Relaxed structures from a DFT study of a C dangling bond (backed by three Si) near the interface of SiO2 on 4H-SiC(11-20)

They can include metastable forms and reference structures, such as a clean host or a free molecule. Learned potentials proposed many of the starting structures, and made any amorphous part.

A periodic cell (C160H7O114Si212, charge +1), relaxed in HSE06:
493
Lattice="10.6618 10.0772 0 -10.6618 10.0772 0 0.455 0.5969 26.1351" pbc="T T T"
C -2.558 12.19 0.543
C 8.104 12.19 0.543
C -4.246 9.519 0.62
C 6.415 9.518 0.621
Si -7.862 10.228 0.632
Si 2.799 10.228 0.632
C -7.835 12.151 0.596
C 2.827 12.151 0.595
Si 4.572 5.187 0.736
C -6.112 7.075 0.668
C 4.55 7.075 0.669
Si -4.319 7.619 0.674
Si 6.343 7.619 0.674
Si -2.545 10.286 0.729
Si 8.117 10.286 0.73
Si 4.572 15.264 0.735
Si 1.025 2.634 0.778
C 0.935 4.529 0.793
C -4.326 4.594 0.837
Si -0.739 5.351 0.803
C -0.611 7.219 0.753
C -9.583 9.512 0.76
C 1.078 9.512 0.76
Si 1.025 12.711 0.778
Si -4.331 12.802 0.783
Si 6.331 12.802 0.783
C 0.935 14.607 0.793
C -4.326 14.671 0.837
Si -0.739 15.428 0.803
C -0.611 17.297 0.754
Si 1.175 7.668 0.902
Si 1.175 17.746 0.903
Si -1.641 2.727 2.147
Si -1.641 12.804 2.147
Si 0.127 0.17 2.231
C -3.39 7.106 2.232
C 7.272 7.106 2.232
Si -1.614 7.77 2.243
C -6.988 9.614 2.203
C 3.674 9.614 2.204
C -1.647 9.656 2.241
C 9.015 9.656 2.241
Si -5.213 10.223 2.167
Si 0.126 10.246 2.231
Si 5.448 10.223 2.167
Si -6.964 12.742 2.192
Si 3.698 12.742 2.192
Si -1.614 17.847 2.243
C 0.12 2.053 2.27
C 3.685 4.549 2.253
C -1.634 4.618 2.283
Si -3.411 5.223 2.322
Si 1.912 5.16 2.298
Si -6.942 7.71 2.256
Si 3.72 7.71 2.256
C -5.201 12.111 2.269
C 0.12 12.13 2.27
C 5.461 12.111 2.268
C 3.685 14.626 2.253
C -1.634 14.695 2.283
Si 1.913 15.236 2.298
Si -3.411 15.3 2.322
C 1.985 7.03 2.384
C 1.986 17.106 2.384
C -4.305 9.614 3.73
C 6.357 9.614 3.73
C -7.868 12.134 3.746
C 2.793 12.134 3.746
C -2.528 12.163 3.728
C 8.133 12.164 3.728
Si 1.013 2.678 3.798
C -4.312 4.57 3.823
C 1.017 4.559 3.827
Si -0.749 5.212 3.814
Si 4.579 5.198 3.788
C -6.047 7.097 3.781
C -0.744 7.113 3.792
C 4.614 7.097 3.782
Si -4.281 7.73 3.77
Si 1.037 7.718 3.83
Si 6.38 7.73 3.77
C -9.633 9.607 3.77
C 1.028 9.607 3.77
Si -7.861 10.242 3.751
Si 2.8 10.242 3.752
Si -2.535 10.271 3.765
Si 8.126 10.271 3.764
Si -4.311 12.757 3.788
Si 1.013 12.755 3.799
Si 6.351 12.757 3.787
C -4.313 14.647 3.824
C 1.017 14.636 3.827
Si -0.749 15.288 3.814
Si 4.579 15.275 3.788
C -0.744 17.19 3.791
Si 1.037 17.795 3.829
Si 0.134 0.167 5.308
C 0.128 2.057 5.33
Si -1.644 2.693 5.293
C -1.642 4.579 5.338
C 3.688 4.572 5.323
Si -3.418 5.207 5.339
Si 1.915 5.202 5.342
C -3.406 7.103 5.315
C 7.256 7.103 5.315
Si -6.96 7.722 5.309
Si -1.636 7.733 5.319
Si 3.701 7.722 5.31
C -6.972 9.611 5.295
C -1.648 9.624 5.305
C 3.689 9.611 5.296
C 9.015 9.623 5.304
Si -5.197 10.243 5.285
Si 0.133 10.244 5.31
Si 5.463 10.243 5.284
C -5.199 12.135 5.32
C 0.128 12.134 5.33
C 5.463 12.135 5.32
Si -6.976 12.759 5.293
Si -1.645 12.768 5.294
Si 3.684 12.759 5.293
C 3.688 14.649 5.323
C -1.643 14.656 5.338
Si -3.418 15.284 5.339
Si 1.915 15.278 5.341
Si -1.637 17.809 5.317
C 1.925 7.097 5.354
C 1.925 17.174 5.353
C -6.074 7.099 6.844
C 4.587 7.1 6.845
Si -4.3 7.727 6.843
Si 6.36 7.726 6.841
C -4.309 9.615 6.832
C 6.352 9.615 6.832
Si -7.862 10.244 6.832
Si -2.534 10.249 6.84
Si 2.797 10.244 6.834
Si 8.125 10.251 6.834
C -7.866 12.138 6.835
C -2.536 12.142 6.84
C 2.795 12.138 6.835
C 8.126 12.143 6.839
Si 1.019 2.687 6.86
C -4.308 4.575 6.87
C 1.024 4.574 6.875
Si -0.749 5.21 6.861
Si 4.58 5.205 6.854
C -0.745 7.106 6.857
Si 1.031 7.727 6.87
C -9.64 9.615 6.85
C 1.021 9.615 6.852
Si -4.312 12.762 6.854
Si 1.018 12.761 6.862
Si 6.348 12.764 6.853
C -4.308 14.652 6.87
C 1.024 14.65 6.875
Si -0.749 15.285 6.861
Si 4.581 15.282 6.853
C -0.744 17.182 6.855
Si 1.031 17.803 6.868
C 0.126 2.065 8.405
Si -1.648 2.693 8.377
C -1.64 4.579 8.393
C 3.691 4.574 8.392
Si -3.415 5.21 8.393
Si 1.917 5.208 8.402
C -3.409 7.104 8.381
C 1.922 7.103 8.402
C 7.253 7.103 8.38
Si -6.963 7.724 8.372
Si -1.635 7.73 8.386
Si 3.696 7.724 8.373
C -6.975 9.613 8.373
C -1.647 9.618 8.381
C 3.684 9.613 8.376
C 9.017 9.616 8.378
Si -5.199 10.246 8.372
Si 0.129 10.248 8.388
Si 5.456 10.247 8.368
C -5.203 12.14 8.393
C 0.126 12.142 8.406
C 5.458 12.14 8.392
Si -6.979 12.763 8.37
Si -1.649 12.765 8.382
Si 3.68 12.762 8.371
C -1.64 14.654 8.393
C 3.691 14.65 8.391
Si -3.415 15.284 8.394
Si 1.917 15.282 8.401
C 1.923 17.179 8.4
Si -1.636 17.803 8.379
Si 0.131 20.328 8.382
Si 1.017 2.693 9.941
C -4.302 4.577 9.933
C 1.03 4.578 9.944
Si -0.744 5.211 9.918
Si 4.585 5.204 9.923
C -6.068 7.097 9.898
C -0.737 7.104 9.921
C 4.594 7.098 9.9
Si -4.293 7.728 9.91
Si 1.034 7.73 9.931
Si 6.365 7.726 9.905
C -9.644 9.622 9.924
C -4.315 9.617 9.915
C 1.012 9.621 9.931
C 6.344 9.618 9.912
Si -7.865 10.245 9.905
Si -2.537 10.247 9.914
Si 2.788 10.242 9.911
Si 8.111 10.258 9.89
C -7.874 12.136 9.901
C -2.543 12.143 9.923
C 2.786 12.135 9.902
C 8.118 12.145 9.92
Si -4.318 12.764 9.932
Si 1.012 12.764 9.947
Si 6.34 12.769 9.93
C -4.302 14.653 9.934
C 1.03 14.653 9.943
Si -0.743 15.282 9.916
Si 4.585 15.281 9.921
C -0.735 17.179 9.913
Si 1.036 17.806 9.924
Si -1.656 2.7 11.448
C -3.381 7.106 11.441
C 7.284 7.104 11.438
Si -6.951 7.713 11.422
Si 3.705 7.712 11.426
C -6.982 9.603 11.444
C 9.025 9.614 11.426
Si -5.214 10.253 11.447
Si 5.431 10.255 11.436
Si -6.991 12.761 11.426
Si 3.664 12.759 11.428
Si -1.613 17.803 11.435
C 0.111 2.082 11.509
C -1.628 4.581 11.452
C 3.697 4.565 11.46
Si -3.406 5.211 11.459
Si 1.931 5.211 11.474
C 1.932 7.104 11.461
Si -1.609 7.735 11.456
C -1.655 9.622 11.452
C 3.676 9.603 11.452
Si 0.12 10.257 11.47
C -5.218 12.145 11.477
C 5.442 12.145 11.475
C 0.11 12.158 11.511
Si -1.661 12.763 11.459
C 3.696 14.641 11.459
C -1.628 14.658 11.453
Si -3.407 15.281 11.46
Si 1.931 15.285 11.471
C 1.933 17.181 11.456
Si 0.133 20.345 11.453
C -6.013 7.039 12.897
C 4.655 7.037 12.899
Si -4.277 7.741 12.95
Si 6.385 7.735 12.943
Si 8.037 10.259 12.915
C -7.927 12.116 12.907
C 2.733 12.115 12.909
Si 1.021 2.731 13.05
C -4.284 4.574 13.013
C 1.08 4.622 13.049
Si -0.713 5.232 12.965
Si 4.596 5.159 13.003
C -0.706 7.112 13.001
Si 1.077 7.745 13.011
C -4.362 9.632 12.984
C 1.001 9.62 13.005
C 6.297 9.628 12.973
Si -7.872 10.243 12.973
Si -2.58 10.225 12.982
Si 2.766 10.235 12.986
C -2.58 12.124 12.991
C 8.081 12.129 12.985
Si -4.334 12.761 13.032
Si 6.317 12.774 13.028
C -4.284 14.647 13.015
C 1.081 14.703 13.047
Si 4.596 15.238 13
Si -0.714 15.288 12.965
C -0.697 17.201 12.979
Si 1.092 17.817 13.006
C 1.011 19.695 12.987
Si 1.013 12.797 13.059
C 9.129 9.443 14.169
Si -1.694 2.731 14.438
Si -6.803 7.686 14.394
Si 3.864 7.69 14.397
Si -7.093 12.68 14.43
Si 3.568 12.676 14.43
Si -1.686 12.801 14.438
C -1.63 4.606 14.47
Si -3.382 5.306 14.492
C -3.404 7.164 14.498
C 2.083 7.212 14.532
C 7.259 7.156 14.5
Si -1.642 7.702 14.522
C -6.958 9.529 14.479
C 3.721 9.531 14.486
C -1.675 9.557 14.462
Si 0.035 10.216 14.504
C -1.625 14.688 14.476
Si -3.385 15.365 14.496
C 2.073 17.286 14.532
Si -1.647 17.699 14.531
Si 0.094 20.316 14.505
C 0.058 2.047 14.594
C 3.724 4.503 14.586
Si 1.993 5.332 14.597
Si -5.22 10.225 14.574
Si 5.451 10.233 14.57
C -5.309 12.122 14.56
C 0.058 12.116 14.589
C 5.358 12.127 14.557
C 3.726 14.578 14.583
Si 1.998 15.402 14.594
H -2.167 9.933 15.367
H -7.791 12.168 15.625
H 2.88 12.163 15.63
O -5.91 7.283 15.733
O 4.773 7.294 15.732
O 0.956 5.059 15.817
O -0.967 6.917 15.842
O -7.658 9.514 15.76
O -4.466 9.473 15.824
O 3.062 9.486 15.789
O 6.263 9.482 15.789
O 0.97 15.131 15.822
O -0.947 16.986 15.848
O -4.235 5.014 15.851
Si -0.649 5.313 15.906
O 0.564 9.468 15.852
O -5.191 12.77 15.855
O 5.48 12.773 15.851
O -4.236 15.086 15.855
Si -0.634 15.367 15.914
O 0.51 19.521 15.857
O 0.334 2.437 15.969
Si -4.37 7.829 15.973
Si 6.307 7.838 15.975
Si 1.788 8.416 15.961
O -2.209 12.418 15.958
O 8.463 12.386 15.952
O 0.331 12.513 15.975
Si -5.677 14.355 15.991
Si 4.988 14.358 15.987
Si 1.768 18.484 15.959
Si -0.981 2.801 16.938
Si -0.977 12.873 16.94
O -1.069 4.417 17.2
O -1.056 14.494 17.214
O 1.665 7.627 17.35
O 4.356 4.598 17.425
O -3.729 7.502 17.426
O 6.954 7.511 17.422
O 4.355 14.674 17.42
O 1.651 17.706 17.351
O -0.965 2.071 18.336
O -0.975 12.142 18.338
Si -3.51 8.125 18.923
Si 7.16 8.127 18.925
Si 1.715 7.807 18.954
O -2.071 8.875 18.985
O 8.597 8.882 18.988
Si -6.12 14.361 18.993
Si 4.538 14.363 18.989
Si 1.715 17.885 18.957
O 5.842 9.041 19.145
O -7.375 8.061 19.222
O 3.284 8.064 19.235
O -4.821 9.049 19.151
O 0.604 8.921 19.345
O -6.677 12.901 19.299
O 3.97 12.909 19.299
O 0.609 19.003 19.348
O -4.558 14.406 19.369
O 6.1 14.401 19.365
O -6.941 10.448 19.628
O 3.738 10.454 19.624
O 1.387 6.484 19.832
O 1.386 16.562 19.834
Si -1.341 2.129 19.907
O 3.729 5.339 19.873
Si -6.266 9.032 19.867
Si 4.399 9.033 19.868
Si -1.347 12.199 19.909
O 3.73 15.424 19.869
Si -0.844 9.215 20.009
Si -0.838 19.299 20.013
O -3.477 7.078 20.141
O 7.197 7.077 20.139
O -2.894 12.554 20.132
O 7.773 12.558 20.124
O 1.714 1.995 20.272
Si -7.358 11.83 20.264
Si 3.303 11.829 20.264
O 1.711 12.055 20.275
O -0.992 10.746 20.46
O 9.678 10.754 20.46
Si -3.79 13.782 20.65
Si 6.872 13.781 20.646
O -0.485 3.217 20.728
O -0.487 13.286 20.728
Si 2.458 5.719 20.788
Si 2.457 15.791 20.786
Si 0.994 2.993 21.317
O -2.933 4.876 21.331
Si 0.992 13.061 21.315
O -2.93 14.952 21.333
O 1.749 4.414 21.397
O -0.937 8.421 21.402
O -6.083 8.655 21.423
O 4.589 8.661 21.424
O 1.751 14.481 21.386
O -0.932 18.506 21.405
Si -3.494 6.36 21.59
Si -3.489 16.437 21.59
O -6.932 11.866 21.817
O 3.729 11.867 21.816
O -4.843 13.314 21.755
O 5.822 13.309 21.752
O 3.018 6.623 22.012
O 3.013 16.692 22.014
O -5.011 6.373 22.164
O 5.656 6.377 22.161
Si -6.263 7.372 22.391
Si 4.404 7.377 22.39
O -2.557 7.016 22.728
Si -5.651 12.291 22.683
Si 5.011 12.29 22.682
O -2.551 17.093 22.727
O 1.011 2.324 22.798
Si -1.674 8.361 22.83
O 1.011 12.399 22.799
Si -1.672 18.44 22.832
O -4.751 11.012 23.014
O 5.91 11.011 23.015
O -2.667 9.585 23.154
O 7.994 9.585 23.155
O -6.271 7.885 23.917
O 4.395 7.887 23.918
Si -3.461 10.744 23.948
Si 7.2 10.744 23.949
O -0.533 8.279 23.981
O -2.573 12.102 23.962
O 8.088 12.101 23.963
O -6.121 12.991 24.047
O 4.542 12.993 24.045
O -0.531 18.357 23.983
O -0.618 3.774 24.078
O -0.618 13.852 24.078
Si 0.861 3.14 24.182
Si 0.861 13.216 24.182
O 2.227 4.022 24.366
O 2.227 14.099 24.365
O -3.065 4.555 24.466
O -3.065 14.633 24.466
Si -2.011 3.303 24.776
Si -2.011 13.38 24.776
Si 3.643 3.665 25.139
Si 3.643 13.742 25.138
Si -6.704 8.344 25.391
Si 3.958 8.344 25.391
Si -0.36 8.975 25.421
O -4.176 10.471 25.405
O 6.485 10.471 25.406
Si -0.359 19.052 25.423
Si -2.891 5.787 25.532
O -3.213 7.405 25.487
O 7.449 7.405 25.487
O -6.791 9.98 25.498
O 3.871 9.98 25.499
O -1.512 10.106 25.548
O 9.15 10.106 25.549
Si -2.891 15.864 25.533
O 0.768 2.45 25.648
O 4.321 5.089 25.555
O 0.966 9.948 25.554
O 0.768 12.527 25.648
O 4.32 15.166 25.555
O 0.966 20.026 25.554
O -1.284 5.642 25.707
O 2.473 7.739 25.722
O -1.284 15.72 25.707
O 2.472 17.816 25.722
H -4.647 12.963 25.753
H 6.014 12.963 25.753
H 1.914 5.526 26.058
H 1.914 15.603 26.058

A periodic cell (C160H7O114Si212, net moment 1 μB), relaxed in HSE06:
493
Lattice="10.6618 10.0772 0 -10.6618 10.0772 0 0.455 0.5969 26.1351" pbc="T T T"
C -2.558 12.19 0.543
C 8.104 12.191 0.543
C -4.246 9.519 0.621
C 6.416 9.519 0.62
Si -7.862 10.228 0.633
Si 2.8 10.228 0.633
C -7.835 12.151 0.596
C 2.827 12.151 0.596
Si 4.572 5.187 0.737
C -6.112 7.075 0.668
C 4.55 7.075 0.668
Si -4.319 7.619 0.675
Si 6.343 7.62 0.675
Si -2.545 10.286 0.731
Si 8.117 10.286 0.73
Si 4.572 15.264 0.737
Si 1.025 2.634 0.779
C 0.935 4.53 0.793
C -4.326 4.595 0.837
Si -0.739 5.351 0.804
C -0.611 7.22 0.753
C -9.583 9.512 0.76
C 1.078 9.512 0.759
Si 1.024 12.711 0.779
Si -4.331 12.802 0.784
Si 6.331 12.802 0.784
C 0.935 14.607 0.793
C -4.326 14.672 0.838
Si -0.739 15.428 0.804
C -0.611 17.297 0.753
Si 1.175 7.669 0.903
Si 1.175 17.746 0.903
Si -1.641 2.727 2.149
Si -1.641 12.804 2.149
Si 0.127 0.169 2.232
C -3.39 7.106 2.232
C 7.272 7.106 2.232
Si -1.614 7.77 2.244
C -6.988 9.614 2.203
C 3.674 9.614 2.203
C -1.647 9.657 2.241
C 9.015 9.657 2.24
Si -5.213 10.223 2.168
Si 0.126 10.246 2.232
Si 5.448 10.223 2.168
Si -6.964 12.742 2.194
Si 3.697 12.742 2.194
Si -1.614 17.847 2.244
C 0.12 2.053 2.269
C 3.685 4.549 2.252
C -1.634 4.618 2.283
Si -3.411 5.223 2.323
Si 1.912 5.159 2.3
Si -6.942 7.71 2.257
Si 3.72 7.711 2.257
C -5.201 12.111 2.268
C 0.119 12.13 2.269
C 5.461 12.111 2.267
C 3.684 14.626 2.252
C -1.634 14.695 2.283
Si 1.912 15.236 2.3
Si -3.411 15.3 2.323
C 1.985 7.03 2.383
C 1.985 17.107 2.383
C -4.305 9.615 3.73
C 6.357 9.615 3.729
C -7.869 12.134 3.746
C 2.793 12.134 3.745
C -2.529 12.164 3.728
C 8.133 12.164 3.727
Si 1.013 2.678 3.8
C -4.313 4.57 3.823
C 1.017 4.559 3.827
Si -0.75 5.212 3.816
Si 4.579 5.198 3.79
C -6.048 7.097 3.781
C -0.744 7.113 3.791
C 4.614 7.097 3.781
Si -4.281 7.73 3.772
Si 1.037 7.718 3.831
Si 6.381 7.731 3.772
C -9.634 9.607 3.77
C 1.028 9.608 3.77
Si -7.861 10.242 3.754
Si 2.8 10.242 3.753
Si -2.535 10.271 3.767
Si 8.127 10.271 3.765
Si -4.311 12.757 3.79
Si 1.012 12.755 3.8
Si 6.351 12.757 3.789
C -4.313 14.647 3.823
C 1.017 14.636 3.827
Si -0.75 15.289 3.816
Si 4.579 15.275 3.79
C -0.744 17.19 3.79
Si 1.037 17.795 3.831
Si 0.133 0.167 5.311
C 0.128 2.057 5.33
Si -1.645 2.692 5.296
C -1.643 4.579 5.337
C 3.688 4.572 5.323
Si -3.418 5.207 5.342
Si 1.915 5.202 5.344
C -3.406 7.103 5.314
C 7.256 7.103 5.314
Si -6.961 7.722 5.312
Si -1.636 7.733 5.321
Si 3.701 7.722 5.312
C -6.972 9.611 5.295
C -1.648 9.624 5.304
C 3.689 9.611 5.295
C 9.014 9.624 5.302
Si -5.198 10.243 5.287
Si 0.133 10.244 5.312
Si 5.463 10.243 5.286
C -5.199 12.135 5.32
C 0.127 12.134 5.33
C 5.462 12.135 5.319
Si -6.977 12.759 5.295
Si -1.645 12.769 5.296
Si 3.684 12.759 5.295
C 3.688 14.649 5.322
C -1.643 14.656 5.337
Si -3.418 15.284 5.342
Si 1.915 15.279 5.344
Si -1.636 17.81 5.32
C 1.925 7.097 5.353
C 1.925 17.174 5.353
C -6.074 7.099 6.843
C 4.588 7.099 6.843
Si -4.301 7.727 6.845
Si 6.361 7.727 6.845
C -4.31 9.615 6.832
C 6.352 9.615 6.83
Si -7.863 10.244 6.837
Si -2.534 10.249 6.842
Si 2.798 10.244 6.837
Si 8.127 10.249 6.838
C -7.867 12.138 6.834
C -2.536 12.143 6.839
C 2.795 12.138 6.834
C 8.125 12.143 6.837
Si 1.018 2.685 6.864
C -4.308 4.575 6.869
C 1.024 4.573 6.875
Si -0.75 5.209 6.864
Si 4.58 5.205 6.857
C -0.745 7.105 6.855
Si 1.031 7.726 6.872
C -9.64 9.615 6.851
C 1.021 9.615 6.851
Si -4.313 12.763 6.857
Si 1.018 12.762 6.864
Si 6.349 12.763 6.856
C -4.308 14.652 6.87
C 1.024 14.651 6.874
Si -0.75 15.286 6.864
Si 4.58 15.282 6.856
C -0.745 17.182 6.855
Si 1.031 17.804 6.871
C 0.126 2.065 8.405
Si -1.649 2.69 8.383
C -1.64 4.578 8.392
C 3.691 4.573 8.391
Si -3.414 5.208 8.396
Si 1.917 5.206 8.405
C -3.409 7.103 8.379
C 1.922 7.102 8.4
C 7.253 7.103 8.379
Si -6.965 7.724 8.375
Si -1.635 7.729 8.387
Si 3.697 7.724 8.375
C -6.976 9.613 8.374
C -1.647 9.618 8.379
C 3.684 9.613 8.374
C 9.015 9.618 8.373
Si -5.201 10.245 8.375
Si 0.129 10.248 8.389
Si 5.459 10.245 8.373
C -5.203 12.14 8.393
C 0.126 12.142 8.405
C 5.458 12.14 8.391
Si -6.981 12.762 8.374
Si -1.649 12.767 8.384
Si 3.681 12.762 8.373
C -1.64 14.655 8.392
C 3.69 14.651 8.39
Si -3.414 15.285 8.397
Si 1.917 15.284 8.405
C 1.922 17.18 8.4
Si -1.635 17.806 8.386
Si 0.129 20.326 8.389
Si 1.013 2.689 9.948
C -4.302 4.576 9.932
C 1.03 4.577 9.942
Si -0.744 5.209 9.92
Si 4.586 5.204 9.925
C -6.068 7.097 9.897
C -0.737 7.104 9.918
C 4.594 7.097 9.898
Si -4.294 7.728 9.912
Si 1.034 7.729 9.931
Si 6.367 7.728 9.911
C -9.648 9.622 9.928
C -4.315 9.617 9.913
C 1.013 9.621 9.928
C 6.345 9.618 9.911
Si -7.87 10.243 9.913
Si -2.539 10.247 9.914
Si 2.79 10.242 9.913
Si 8.121 10.249 9.904
C -7.875 12.135 9.9
C -2.543 12.142 9.921
C 2.786 12.135 9.9
C 8.118 12.144 9.918
Si -4.318 12.764 9.935
Si 1.013 12.766 9.948
Si 6.343 12.765 9.933
C -4.301 14.653 9.933
C 1.029 14.654 9.942
Si -0.744 15.286 9.921
Si 4.585 15.281 9.924
C -0.737 17.181 9.917
Si 1.033 17.807 9.93
C -3.38 7.106 11.438
C 7.283 7.105 11.438
Si -6.956 7.714 11.424
Si 3.706 7.713 11.425
C -6.981 9.604 11.447
C -1.654 9.622 11.448
C 3.677 9.603 11.449
C 9.007 9.624 11.433
Si -5.218 10.252 11.448
Si 5.439 10.253 11.445
Si -6.994 12.758 11.43
Si 3.667 12.758 11.429
C 0.109 2.082 11.508
Si -1.66 2.693 11.456
C -1.628 4.58 11.451
C 3.697 4.563 11.458
Si -3.405 5.209 11.46
Si 1.93 5.21 11.475
C 1.932 7.104 11.457
Si -1.609 7.736 11.455
Si 0.121 10.258 11.469
C -5.218 12.144 11.476
C 5.443 12.145 11.474
C 0.11 12.158 11.508
Si -1.66 12.767 11.458
C 3.696 14.64 11.457
C -1.628 14.655 11.45
Si -3.404 15.285 11.462
Si 1.93 15.288 11.474
C 1.931 17.182 11.457
Si -1.61 17.814 11.454
Si 0.12 20.337 11.47
C -6.011 7.038 12.894
C 4.654 7.037 12.894
Si -4.278 7.741 12.947
Si 6.386 7.741 12.947
C -7.929 12.114 12.906
C 2.734 12.112 12.906
C -4.284 4.573 13.012
C 1.081 4.623 13.046
Si -0.712 5.231 12.964
Si 4.598 5.16 13.001
C -0.705 7.114 12.996
Si 1.077 7.745 13.008
C -4.358 9.631 12.98
C 1.001 9.621 13.002
C 6.3 9.632 12.976
Si -7.892 10.235 12.98
Si -2.579 10.227 12.979
Si 2.768 10.233 12.984
Si 8.068 10.238 12.962
C -2.579 12.124 12.988
C 8.08 12.129 12.985
Si -4.333 12.764 13.031
Si 6.326 12.769 13.029
C -4.283 14.648 13.014
C 1.082 14.698 13.045
Si 4.597 15.238 12.999
Si -0.71 15.304 12.962
C -0.703 17.185 12.992
Si 1.075 17.824 13.007
C 1.006 19.701 13.002
Si 1.015 2.725 13.058
Si 1.016 12.8 13.058
C 9.05 9.508 14.321
Si -1.691 2.727 14.437
Si -6.803 7.687 14.39
Si 3.865 7.689 14.392
Si -7.094 12.675 14.427
Si 3.569 12.675 14.426
Si -1.685 12.809 14.434
C -1.628 4.61 14.469
Si -3.378 5.304 14.489
C -3.401 7.165 14.494
C 2.082 7.212 14.527
C 7.26 7.16 14.496
Si -1.641 7.703 14.517
C -6.949 9.528 14.477
C 3.72 9.53 14.48
C -1.674 9.559 14.458
Si 0.035 10.219 14.501
Si 10.704 10.229 14.512
C -1.626 14.689 14.47
Si -3.378 15.377 14.491
C 2.076 17.288 14.527
Si -1.646 17.764 14.524
C 0.058 2.044 14.59
C 3.725 4.5 14.583
Si 1.994 5.332 14.592
Si -5.219 10.225 14.568
Si 5.452 10.229 14.569
C -5.307 12.122 14.558
C 0.06 12.117 14.586
C 5.357 12.125 14.556
C 3.724 14.578 14.581
Si 1.993 15.407 14.59
H -2.167 9.935 15.361
H -7.787 12.164 15.625
H 2.877 12.164 15.626
O -5.903 7.276 15.726
O 4.767 7.282 15.728
O -4.234 5.015 15.848
O 0.959 5.067 15.816
O -0.964 6.924 15.84
O -7.615 9.491 15.779
O -4.462 9.473 15.82
O 3.059 9.488 15.785
O 6.222 9.478 15.81
O 0.962 15.138 15.816
O -0.961 16.998 15.845
Si -0.647 5.317 15.901
O 0.562 9.467 15.85
O -5.189 12.769 15.854
O 5.476 12.774 15.851
O -4.231 15.084 15.851
Si -0.644 15.39 15.903
O 0.55 19.543 15.86
O 0.332 2.447 15.973
Si -4.368 7.829 15.964
Si 6.303 7.837 15.965
Si 1.788 8.416 15.952
O -2.205 12.419 15.956
O 8.453 12.418 15.957
O 0.335 12.514 15.973
Si -5.673 14.356 15.981
Si 4.989 14.36 15.98
Si 1.78 18.493 15.953
Si -0.98 2.815 16.931
Si -0.974 12.888 16.93
O -1.062 4.433 17.204
O -1.057 14.505 17.206
O 1.668 7.631 17.346
O 1.665 17.706 17.346
O 4.361 4.596 17.42
O -3.73 7.506 17.424
O 6.937 7.506 17.424
O 4.361 14.675 17.419
O -0.97 2.088 18.336
O -0.971 12.158 18.334
Si 1.718 7.806 18.947
Si -3.509 8.127 18.916
Si 7.156 8.128 18.916
Si 1.718 17.882 18.947
O -2.069 8.878 18.984
O 8.595 8.877 18.988
Si -6.118 14.358 18.985
Si 4.544 14.359 18.984
O -7.372 8.053 19.233
O 3.289 8.055 19.237
O -4.819 9.052 19.154
O 5.844 9.05 19.153
O 0.609 8.92 19.347
O -6.668 12.896 19.296
O 3.991 12.898 19.295
O 0.612 18.998 19.348
O -4.558 14.408 19.371
O 6.103 14.406 19.371
O -6.947 10.444 19.629
O 3.72 10.446 19.629
O 1.388 6.483 19.829
O 1.388 16.56 19.828
Si -1.342 2.131 19.902
O 3.727 5.329 19.872
Si -6.266 9.031 19.866
Si 4.399 9.031 19.867
Si -1.342 12.206 19.901
O 3.728 15.408 19.872
Si -0.84 9.219 20.003
Si -0.838 19.298 20.005
O -3.474 7.081 20.138
O 7.189 7.08 20.137
O -2.89 12.556 20.134
O 7.772 12.555 20.137
O 1.717 2 20.271
Si -7.357 11.83 20.26
Si 3.306 11.83 20.26
O 1.716 12.073 20.271
O -0.985 10.752 20.451
O 9.681 10.754 20.451
Si -3.787 13.784 20.649
Si 6.874 13.783 20.649
O -0.488 3.215 20.734
O -0.487 13.29 20.731
Si 2.458 5.717 20.783
Si 2.458 15.793 20.782
Si 0.993 2.994 21.316
O -2.93 4.879 21.332
Si 0.993 13.069 21.315
O -2.929 14.956 21.333
O 1.745 4.417 21.4
O -0.935 8.432 21.401
O -6.078 8.66 21.425
O 4.587 8.661 21.426
O 1.746 14.491 21.397
O -0.931 18.511 21.403
Si -3.491 6.364 21.586
Si -3.49 16.441 21.584
O -6.928 11.867 21.813
O 3.733 11.87 21.813
O -4.837 13.315 21.759
O 5.825 13.317 21.761
O 3.019 6.62 22.009
O 3.017 16.695 22.009
O -5.007 6.377 22.163
O 5.656 6.377 22.163
Si -6.261 7.376 22.388
Si 4.403 7.376 22.388
O -2.554 7.02 22.724
Si -5.65 12.292 22.682
Si 5.012 12.293 22.682
O -2.553 17.098 22.723
O 1.014 2.325 22.798
Si -1.673 8.365 22.828
O 1.013 12.401 22.798
Si -1.671 18.443 22.827
O -4.751 11.013 23.016
O 5.91 11.013 23.015
O -2.667 9.587 23.154
O 7.995 9.588 23.154
O -6.271 7.885 23.917
O 4.392 7.885 23.917
Si -3.462 10.745 23.949
Si 7.2 10.746 23.949
O -0.533 8.282 23.98
O -2.574 12.103 23.963
O 8.088 12.103 23.963
O -6.123 12.991 24.046
O 4.538 12.991 24.046
O -0.533 18.359 23.981
O -0.617 3.774 24.079
O -0.618 13.851 24.078
Si 0.863 3.14 24.182
Si 0.862 13.217 24.181
O 2.228 4.024 24.367
O 2.227 14.101 24.366
O -3.064 4.556 24.466
O -3.065 14.633 24.466
Si -2.011 3.303 24.778
Si -2.011 13.38 24.778
Si 3.643 3.665 25.139
Si 3.642 13.743 25.139
Si -6.704 8.344 25.391
Si 3.958 8.344 25.391
Si -0.36 8.975 25.422
O -4.176 10.472 25.405
O 6.485 10.472 25.405
Si -0.36 19.052 25.422
Si -2.891 5.787 25.533
O -3.213 7.406 25.487
O 7.449 7.406 25.486
O -6.791 9.98 25.498
O 3.871 9.98 25.498
O -1.513 10.107 25.548
O 9.149 10.107 25.548
Si -2.891 15.864 25.534
O 0.769 2.45 25.647
O 4.322 5.089 25.555
O 0.965 9.95 25.553
O 0.769 12.527 25.647
O 4.321 15.166 25.555
O 0.966 20.027 25.554
O -1.284 5.643 25.707
O 2.471 7.74 25.721
O -1.284 15.72 25.707
O 2.471 17.817 25.721
H -4.646 12.966 25.752
H 6.018 12.965 25.751
H 1.914 5.527 26.058
H 1.915 15.603 26.058
